Relaxed structures from a DFT study of Si on Al's site at the threading mixed (a+c) dislocation in AlN (P63mc)

They can include metastable forms and reference structures, such as a clean host or a free molecule. Learned potentials proposed many of the starting structures, and made any amorphous part.

The defect in the dipole's cell (Al335N336Si, charge -1), relaxed in r2SCAN:
672
Lattice="18.421 -18.8895 1.8583 18.7425 18.8895 -2.6399 0 0 9.9566" pbc="T T T"
N 16.715 11.723 -1.478
N 22.891 11.661 -1.55
Al 27.494 7.252 -1.404
N 19.831 11.694 -1.431
N 15.307 14.469 -1.375
Al 25.937 9.868 -1.271
N 18.459 14.413 -1.255
N 21.546 14.379 -1.286
Al 24.447 7.21 -1.08
Al 13.504 9.928 -1.147
Al 26.096 4.571 -1.043
Al 15.119 7.194 -0.997
Al 22.877 9.876 -1.002
Al 24.454 12.53 -1.023
N 17.292 17.147 -0.976
N 20.371 17.099 -0.98
Al 18.27 7.207 -0.884
Al 21.379 7.201 -0.91
Al 16.661 9.907 -0.943
Al 19.79 9.893 -0.894
Al 15.144 12.634 -0.94
Al 16.848 4.511 -0.794
Al 19.975 4.515 -0.766
Al 23.057 4.52 -0.839
Al 18.297 12.596 -0.802
Al 21.4 12.573 -0.827
Al 24.872 1.853 -0.665
Al 27.95 1.985 -0.734
Al 34.404 0.994 -0.629
Al 18.699 1.818 -0.573
Al 21.792 1.818 -0.597
Al 16.938 15.329 -0.616
Al 20.051 15.285 -0.584
Al 23.617 -0.878 -0.378
Al 26.69 -0.788 -0.402
Al 31.124 1.743 -0.402
N 31.92 4.852 -0.347
Al 18.876 18.008 -0.282
Al 25.486 -3.563 -0.101
Al 9.434 0.453 -0.065
Al 33.346 3.738 -0.093
N 30.415 -4.316 -0.008
N 7.085 4.41 -0.009
Al 28.712 -3.457 0.149
Al 6.535 0.778 0.057
Al 3.468 0.868 0.061
Al 27.206 -6.242 0.196
Al 13.185 -3.672 0.238
N 28.913 4.792 0.304
N 8.833 7.09 0.311
Al 5.413 3.535 0.392
Al 30.511 3.937 0.527
N 10.372 4.262 0.487
N 27.415 7.313 0.473
N 10.409 9.9 0.467
Al 30.368 -6.15 0.554
N 8.712 -4.655 0.631
Al 8.611 3.429 0.607
N 25.884 9.913 0.613
Al 11.769 -6.359 0.709
Al 7.188 6.202 0.708
N 11.967 7.102 0.66
N 7.168 -7.263 0.789
N 26.05 4.577 0.833
N 24.414 7.223 0.806
N 13.526 9.924 0.77
N 32.666 -1.637 0.904
Al 29.005 6.486 0.89
N 15.133 7.179 0.916
N 22.848 9.896 0.89
N 24.401 12.576 0.865
Al 10.256 -9.003 0.974
Al 10.268 -3.868 0.994
N 13.685 4.403 0.969
Al 10.361 6.116 1.05
N 18.278 7.199 1.019
N 21.372 7.2 0.986
Al 27.461 9.052 1.044
N 16.67 9.907 0.963
N 19.782 9.901 1.005
N 15.161 12.641 0.968
Al 32.232 -3.438 1.089
N 29.66 -0.932 1.109
N 28.025 1.986 1.143
N 16.867 4.488 1.113
N 19.989 4.501 1.134
N 23.059 4.508 1.054
N 18.285 12.613 1.101
N 21.367 12.6 1.069
Al 8.74 -6.404 1.201
N 5.811 -4.567 1.163
N 24.911 1.825 1.233
Al 11.94 8.961 1.203
N 34.515 1.017 1.267
N 12.506 1.609 1.336
N 15.618 1.76 1.32
N 18.72 1.798 1.329
N 21.816 1.8 1.304
Al 25.988 6.363 1.305
N 16.903 15.347 1.289
N 20.005 15.318 1.318
N 31.498 1.185 1.415
Al 27.645 3.788 1.36
Al 13.561 6.251 1.423
Al 24.408 8.996 1.371
Al 13.522 11.765 1.364
N 7.785 -1.962 1.5
N 20.546 -0.908 1.539
N 23.635 -0.902 1.521
N 26.717 -0.84 1.49
Al 12.166 3.436 1.548
Al 22.939 6.307 1.546
Al 15.082 9.01 1.462
Al 22.904 11.659 1.539
N 4.71 -1.831 1.603
N 11.324 -1.323 1.638
N 14.364 -0.991 1.64
N 17.456 -0.916 1.575
Al 34.238 -0.811 1.6
Al 24.638 3.633 1.645
Al 16.724 6.308 1.6
Al 19.851 6.307 1.637
Al 18.228 9.004 1.582
Al 21.336 8.99 1.554
Al 16.697 11.711 1.592
Al 19.825 11.685 1.648
N 18.833 18.048 1.618
N 22.306 -14.391 1.715
N 19.183 -14.341 1.73
Al 7.371 -3.743 1.727
N 22.361 -3.618 1.742
Al 15.333 3.58 1.722
Al 15.263 14.43 1.678
N 19.26 -3.609 1.762
N 25.498 -3.596 1.807
Al 31.29 -0.591 1.753
N 9.41 0.486 1.798
Al 18.467 3.611 1.78
Al 21.569 3.609 1.756
N 33.351 3.758 1.779
Al 18.43 14.39 1.816
Al 21.528 14.36 1.797
Al 18.795 -17.977 1.943
N 16.129 -14.264 1.888
N 20.923 -11.687 1.877
N 24.073 -11.741 1.938
N 22.55 -9.02 1.943
N 20.948 -6.314 1.884
N 24.074 -6.323 1.927
N 16.187 -3.625 1.87
N 6.548 0.819 1.947
Al 23.414 0.919 1.94
Al 26.56 1.008 1.869
N 17.828 -11.638 1.973
N 19.432 -8.987 1.964
N 17.855 -6.296 1.967
Al 4.377 -3.64 1.977
N 28.678 -3.552 2.045
Al 14.136 0.837 2.016
N 3.497 0.898 1.96
Al 17.214 0.899 1.997
Al 20.308 0.907 1.98
Al 29.835 1.944 2.01
N 16.355 -8.952 2.13
N 25.694 -9.037 2.066
N 27.219 -6.285 2.106
N 13.16 -3.745 2.105
Al 33.053 1.95 2.051
Al 17.256 17.114 2.1
Al 20.339 17.073 2.095
Al 20.706 -15.299 2.215
N 14.783 -11.546 2.234
N 14.788 -6.321 2.188
Al 19.038 -1.798 2.215
Al 22.13 -1.797 2.189
Al 25.235 -1.757 2.192
Al 28.33 -1.682 2.159
Al 11.171 0.526 2.183
Al 17.626 -15.262 2.296
Al 15.961 -1.817 2.289
Al 9.486 -1.493 2.34
Al 6.328 -1.017 2.28
Al 3.219 -0.924 2.331
N 5.439 3.572 2.299
Al 22.462 -12.62 2.429
N 13.273 -8.935 2.446
Al 20.831 -4.503 2.385
Al 23.954 -4.494 2.408
Al 12.907 -1.956 2.399
N 30.352 3.76 2.409
Al 19.358 -12.584 2.452
Al 20.981 -9.903 2.517
Al 19.413 -7.195 2.53
Al 22.514 -7.21 2.503
N 30.412 -6.171 2.473
Al 17.755 -4.496 2.46
N 8.624 3.434 2.497
Al 16.298 -12.529 2.632
Al 17.898 -9.874 2.619
Al 24.103 -9.935 2.564
Al 25.652 -7.205 2.611
N 11.716 -6.316 2.588
Al 27.121 -4.44 2.565
N 7.217 6.221 2.618
N 11.718 -11.526 2.66
Al 16.354 -7.184 2.696
Al 14.728 -4.535 2.658
Al 8.181 1.591 2.653
Al 5.094 1.741 2.657
Al 2.008 1.799 2.658
Al 27.246 -9.955 2.76
N 10.141 -3.64 2.765
Al 31.923 4.604 2.756
N 28.952 6.409 2.772
N 8.852 8.924 2.818
Al 14.849 -9.816 2.877
N 10.197 -8.955 2.855
Al 28.803 -7.135 2.871
N 27.419 9.014 2.927
Al 13.299 -12.393 3.033
Al 13.301 -7.179 3.011
N 32.169 -3.482 2.966
N 10.417 6.117 2.973
N 8.682 -6.338 3.08
Al 11.704 -4.531 3.103
Al 30.423 -4.328 3.061
Al 7.087 4.371 3.053
N 11.974 8.948 3.12
N 27.529 3.687 3.245
N 25.933 6.326 3.195
Al 11.786 -9.802 3.263
N 13.588 6.235 3.334
N 24.372 8.978 3.261
N 13.548 11.771 3.281
N 12.145 3.447 3.44
Al 29.073 4.665 3.44
N 22.897 6.284 3.441
Al 8.803 7.081 3.372
N 15.1 9.006 3.373
N 21.317 8.983 3.45
N 22.889 11.664 3.429
Al 10.26 -7.217 3.451
N 34.196 -0.778 3.499
N 24.565 3.596 3.537
N 16.719 6.294 3.506
N 19.826 6.29 3.537
N 18.228 9.002 3.485
Al 10.381 9.902 3.53
N 16.715 11.724 3.499
N 19.83 11.696 3.547
N 7.273 -3.653 3.593
N 31.24 -0.624 3.633
N 15.31 3.559 3.629
Al 10.419 4.292 3.573
Al 27.481 7.265 3.57
N 15.312 14.471 3.59
Al 8.829 -4.606 3.75
N 18.431 3.586 3.684
N 21.517 3.579 3.655
Al 11.95 7.117 3.721
Al 25.932 9.875 3.709
N 18.458 14.416 3.722
N 21.544 14.381 3.693
N 18.844 -17.95 3.844
N 23.348 0.879 3.842
N 26.453 0.953 3.77
N 29.585 1.367 3.801
Al 13.502 9.93 3.832
Al 7.211 -7.235 3.888
N 4.311 -3.593 3.869
N 14.108 0.802 3.912
N 17.175 0.866 3.896
N 20.258 0.873 3.881
N 33.021 2.03 3.936
Al 26.08 4.588 3.936
Al 24.44 7.216 3.899
N 28.237 -1.696 4.043
Al 32.611 -1.701 3.968
Al 13.662 4.448 4.03
Al 15.118 7.195 3.982
Al 16.661 9.908 4.035
Al 22.874 9.879 3.977
Al 24.452 12.534 3.957
Al 15.146 12.635 4.036
N 17.28 17.15 4.006
N 20.366 17.101 3.999
N 20.73 -15.27 4.119
N 18.992 -1.832 4.115
N 22.081 -1.833 4.091
N 25.173 -1.803 4.093
N 11.152 0.557 4.059
Al 23.051 4.521 4.138
Al 18.269 7.208 4.094
Al 21.376 7.202 4.068
Al 19.789 9.894 4.084
N 17.646 -15.23 4.194
N 15.917 -1.856 4.185
N 9.426 -1.38 4.244
N 6.271 -0.961 4.183
N 3.168 -0.878 4.233
Al 27.917 2.031 4.195
Al 16.847 4.511 4.184
Al 19.974 4.516 4.212
Al 18.296 12.597 4.177
Al 21.398 12.574 4.152
N 19.361 -12.561 4.35
N 22.477 -12.596 4.333
Al 5.821 -4.586 4.261
N 20.798 -4.527 4.286
N 23.931 -4.521 4.316
N 12.885 -2.013 4.279
Al 31.435 1.156 4.325
Al 24.874 1.851 4.3
N 20.976 -9.894 4.417
N 19.386 -7.204 4.427
N 22.504 -7.219 4.408
N 17.709 -4.526 4.354
Al 29.552 -0.495 4.4
Al 34.476 0.97 4.356
Al 12.506 1.676 4.406
Al 15.601 1.792 4.394
Al 18.699 1.818 4.405
Al 21.791 1.818 4.379
Al 16.939 15.328 4.367
Al 20.05 15.286 4.395
N 16.285 -12.514 4.522
N 17.876 -9.869 4.513
N 24.114 -9.929 4.472
N 25.66 -7.216 4.525
N 14.665 -4.573 4.543
N 27.112 -4.462 4.477
N 8.132 1.653 4.545
Al 17.354 -17.047 4.572
N 16.308 -7.203 4.586
Al 7.731 -2.035 4.6
Al 20.524 -0.889 4.616
Al 23.607 -0.879 4.6
Al 26.669 -0.799 4.574
N 1.966 1.843 4.559
N 5.054 1.788 4.558
N 31.846 4.666 4.637
Al 4.676 -1.863 4.681
Al 11.292 -1.206 4.734
Al 14.348 -0.949 4.717
Al 17.438 -0.892 4.653
Al 18.87 18.009 4.699
Al 19.22 -14.375 4.81
Al 22.326 -14.419 4.789
N 14.8 -9.844 4.765
N 28.831 -7.155 4.79
Al 19.246 -3.593 4.841
Al 22.341 -3.599 4.816
N 13.237 -12.48 4.912
N 13.243 -7.212 4.896
Al 25.469 -3.564 4.877
Al 9.435 0.454 4.913
Al 33.384 3.686 4.88
Al 16.176 -14.32 4.971
Al 24.067 -11.751 5.007
Al 20.935 -11.701 4.955
Al 19.44 -8.989 5.044
Al 22.544 -9.018 5.017
Al 20.94 -6.303 4.962
Al 24.057 -6.306 4.998
N 11.619 -4.614 4.972
N 30.38 -4.321 4.951
Al 16.185 -3.601 4.956
Al 6.537 0.779 5.036
Al 3.474 0.868 5.041
N 7.086 4.41 4.969
Al 17.855 -11.662 5.056
N 11.739 -9.843 5.144
Al 25.676 -9.032 5.135
Al 17.857 -6.289 5.051
Al 28.658 -3.476 5.08
Al 16.372 -8.97 5.222
Al 27.195 -6.253 5.178
Al 13.184 -3.672 5.217
Al 14.816 -11.622 5.337
N 10.203 -7.254 5.331
Al 14.807 -6.308 5.284
N 28.976 4.657 5.304
N 8.834 7.092 5.29
Al 5.415 3.536 5.371
N 27.436 7.269 5.446
N 10.409 9.904 5.446
Al 13.314 -8.965 5.543
Al 30.359 -6.144 5.531
N 10.372 4.262 5.466
N 8.712 -4.65 5.611
Al 8.611 3.43 5.585
N 11.967 7.103 5.639
N 25.896 9.896 5.593
Al 11.768 -6.356 5.689
Al 30.536 3.86 5.698
Al 7.189 6.204 5.686
N 13.525 9.925 5.748
Al 11.785 -11.594 5.76
N 7.165 -7.256 5.769
N 26.07 4.56 5.82
N 24.423 7.215 5.787
N 24.407 12.57 5.843
N 32.631 -1.638 5.873
N 13.685 4.403 5.948
Al 29.019 6.416 5.856
N 15.133 7.179 5.894
N 16.673 9.904 5.941
N 22.853 9.892 5.869
N 15.171 12.631 5.944
Al 10.255 -8.998 5.956
Al 10.268 -3.863 5.978
N 23.059 4.508 6.031
Al 10.362 6.117 6.028
N 18.279 7.199 5.998
N 21.374 7.2 5.964
Al 27.472 9.021 6.018
N 19.783 9.901 5.984
N 21.37 12.599 6.048
N 5.809 -4.564 6.142
Al 32.246 -3.455 6.07
N 27.954 1.94 6.081
N 16.866 4.488 6.092
N 19.989 4.501 6.112
N 18.287 12.614 6.08
Al 8.739 -6.399 6.18
N 29.527 -0.574 6.238
N 31.417 1.295 6.228
N 24.889 1.824 6.203
Al 11.941 8.962 6.181
N 34.467 1.026 6.261
N 12.506 1.609 6.314
N 15.617 1.759 6.298
N 18.718 1.798 6.307
N 21.809 1.8 6.281
Al 25.995 6.348 6.29
Al 24.413 8.989 6.35
Al 13.526 11.766 6.339
N 16.905 15.35 6.272
N 20.007 15.32 6.296
Al 27.641 3.727 6.372
Al 13.561 6.251 6.401
Al 15.083 9.01 6.44
N 17.31 -17.002 6.474
N 7.784 -1.959 6.48
N 20.54 -0.909 6.518
N 23.62 -0.901 6.501
N 26.665 -0.833 6.468
Al 12.166 3.436 6.527
Al 22.941 6.306 6.525
Al 21.337 8.989 6.532
Al 22.907 11.657 6.517
N 4.708 -1.829 6.582
N 11.321 -1.326 6.617
N 14.361 -0.993 6.619
N 17.453 -0.918 6.554
Al 34.224 -0.811 6.583
Al 24.634 3.632 6.622
Al 16.724 6.308 6.578
Al 19.852 6.307 6.615
Al 18.23 9.003 6.561
Al 16.701 11.706 6.571
Al 19.827 11.686 6.626
N 18.824 18.049 6.597
N 22.308 -14.39 6.694
N 19.188 -14.34 6.708
Al 7.37 -3.74 6.706
N 19.257 -3.612 6.741
N 22.358 -3.62 6.721
Al 31.272 -0.617 6.719
Al 15.332 3.579 6.701
Al 21.568 3.609 6.735
Al 15.276 14.417 6.666
N 16.185 -3.628 6.849
N 25.49 -3.594 6.786
N 9.41 0.487 6.776
Al 18.467 3.611 6.758
N 33.36 3.769 6.753
Al 18.433 14.392 6.797
Al 21.53 14.36 6.776
Al 18.816 -17.982 6.925
N 16.129 -14.275 6.86
N 20.923 -11.687 6.855
N 24.074 -11.739 6.917
N 17.825 -11.644 6.949
N 19.43 -8.99 6.942
N 22.55 -9.02 6.921
N 17.851 -6.302 6.946
N 20.947 -6.316 6.863
N 24.073 -6.323 6.904
N 6.546 0.82 6.926
N 3.492 0.899 6.94
Al 23.398 0.919 6.921
Al 26.494 0.999 6.865
Al 29.565 1.259 6.855
N 25.696 -9.032 7.046
Al 4.376 -3.639 6.956
N 28.665 -3.48 6.974
Al 14.135 0.836 6.995
Al 17.212 0.898 6.975
Al 20.303 0.906 6.959
N 16.345 -8.97 7.11
N 27.225 -6.268 7.089
N 13.158 -3.75 7.084
Al 28.293 -1.633 7.124
Al 32.966 1.983 7.064
Al 17.241 17.126 7.079
Al 20.334 17.075 7.074
Al 20.71 -15.298 7.194
N 14.766 -11.598 7.217
N 14.785 -6.33 7.167
Al 19.035 -1.8 7.194
Al 22.122 -1.799 7.169
Al 25.213 -1.762 7.176
Al 11.171 0.525 7.162
Al 17.637 -15.264 7.274
Al 15.959 -1.819 7.268
Al 9.482 -1.485 7.318
Al 6.326 -1.015 7.259
Al 3.216 -0.923 7.311
N 5.438 3.572 7.278
Al 19.36 -12.584 7.431
Al 22.463 -12.619 7.408
N 13.27 -8.956 7.425
Al 17.752 -4.501 7.439
Al 20.83 -4.505 7.364
Al 23.953 -4.496 7.388
Al 12.905 -1.96 7.379
Al 20.981 -9.903 7.495
Al 24.105 -9.932 7.543
Al 19.411 -7.198 7.509
Al 22.515 -7.211 7.481
N 30.411 -6.159 7.454
Al 27.137 -4.411 7.536
N 8.624 3.434 7.475
N 30.422 3.721 7.477
Al 16.305 -12.543 7.616
N 11.723 -11.577 7.633
Al 17.897 -9.879 7.598
Al 25.656 -7.197 7.59
N 11.718 -6.328 7.567
Al 14.726 -4.542 7.637
Al 8.18 1.591 7.632
Al 5.091 1.742 7.636
Al 1.999 1.8 7.638
N 7.218 6.222 7.596
Al 27.247 -9.953 7.738
Al 16.35 -7.195 7.674
N 10.143 -3.649 7.749
N 28.961 6.388 7.729
N 10.207 -8.978 7.836
Al 31.958 4.653 7.772
N 8.853 8.926 7.796
Al 14.839 -9.848 7.854
Al 28.806 -7.129 7.85
N 32.2 -3.532 7.928
N 27.425 9 7.9
Al 13.286 -12.486 7.985
Al 13.3 -7.195 7.99
Al 7.087 4.372 8.031
N 10.417 6.118 7.951
N 8.686 -6.349 8.058
Al 11.705 -4.541 8.083
Al 30.465 -4.321 8.058
N 11.975 8.948 8.098
Al 11.791 -9.841 8.242
N 27.548 3.633 8.238
N 25.945 6.312 8.176
N 24.376 8.972 8.238
N 13.589 6.235 8.312
Al 8.804 7.082 8.35
N 13.553 11.767 8.256
Al 10.263 -7.234 8.428
N 12.146 3.447 8.419
Al 29.078 4.642 8.418
N 22.9 6.282 8.419
N 15.101 9.005 8.351
N 21.319 8.982 8.428
N 31.116 -0.869 8.536
N 34.167 -0.769 8.473
N 24.569 3.592 8.512
N 16.72 6.293 8.484
N 19.828 6.29 8.515
N 18.229 9.001 8.464
Al 10.382 9.903 8.508
N 7.275 -3.657 8.571
N 15.31 3.559 8.607
N 21.52 3.579 8.634
Al 10.42 4.292 8.552
Al 8.829 -4.615 8.726
N 29.46 1.038 8.736
N 18.432 3.586 8.662
Al 11.95 7.117 8.699
N 18.828 -17.948 8.827
N 4.313 -3.595 8.847
N 23.347 0.88 8.823
N 26.441 0.957 8.772
Al 7.216 -7.247 8.865
N 14.108 0.802 8.89
N 17.176 0.866 8.875
N 20.259 0.873 8.86
N 32.93 2.059 8.944
Al 32.601 -1.694 8.972
N 28.278 -1.644 9.002
N 11.152 0.557 9.037
Al 13.663 4.448 9.009
N 20.729 -15.27 9.097
N 18.995 -1.831 9.094
N 22.088 -1.832 9.071
N 25.192 -1.802 9.079
N 17.646 -15.229 9.17
Al 5.823 -4.59 9.239
N 15.919 -1.856 9.164
N 9.426 -1.38 9.221
N 6.271 -0.963 9.161
N 3.165 -0.879 9.211
N 19.363 -12.561 9.328
N 22.478 -12.595 9.311
N 17.712 -4.525 9.332
N 20.802 -4.526 9.264
N 23.942 -4.518 9.296
N 12.886 -2.013 9.257
N 20.978 -9.894 9.396
N 19.389 -7.203 9.405
N 22.507 -7.217 9.386
Si 29.642 -0.622 9.375
Al 12.506 1.676 9.384
Al 15.602 1.792 9.373
N 16.292 -12.512 9.503
N 17.88 -9.867 9.491
N 24.116 -9.926 9.45
N 25.667 -7.208 9.503
N 14.666 -4.572 9.521
N 27.152 -4.434 9.456
N 8.131 1.653 9.523
N 1.956 1.842 9.537
N 5.051 1.788 9.536
Al 17.328 -17.044 9.558
N 16.311 -7.2 9.562
Al 7.731 -2.037 9.578
Al 17.44 -0.892 9.631
Al 20.528 -0.889 9.595
N 14.806 -9.837 9.737
Al 4.675 -1.863 9.659
Al 11.292 -1.206 9.712
Al 14.349 -0.948 9.695
Al 19.219 -14.375 9.79
Al 22.326 -14.419 9.767
N 28.837 -7.152 9.768
Al 19.249 -3.592 9.819
Al 22.347 -3.599 9.795
N 13.249 -12.463 9.852
Al 20.936 -11.7 9.933
N 13.244 -7.214 9.873
Al 20.943 -6.302 9.94
Al 16.186 -3.6 9.934
Al 16.181 -14.317 9.958
Al 24.068 -11.75 9.985
Al 17.859 -11.659 10.037
Al 19.442 -8.988 10.023
Al 22.545 -9.017 9.995
Al 17.859 -6.287 10.029
Al 24.061 -6.304 9.977
N 11.623 -4.617 9.951
N 11.744 -9.851 10.121
Al 25.678 -9.028 10.112
Al 16.374 -8.965 10.198
Al 14.817 -11.61 10.306
N 10.205 -7.259 10.307
Al 14.808 -6.308 10.26
Al 13.315 -8.967 10.519
Al 11.79 -11.606 10.736
N 17.279 -16.999 11.453
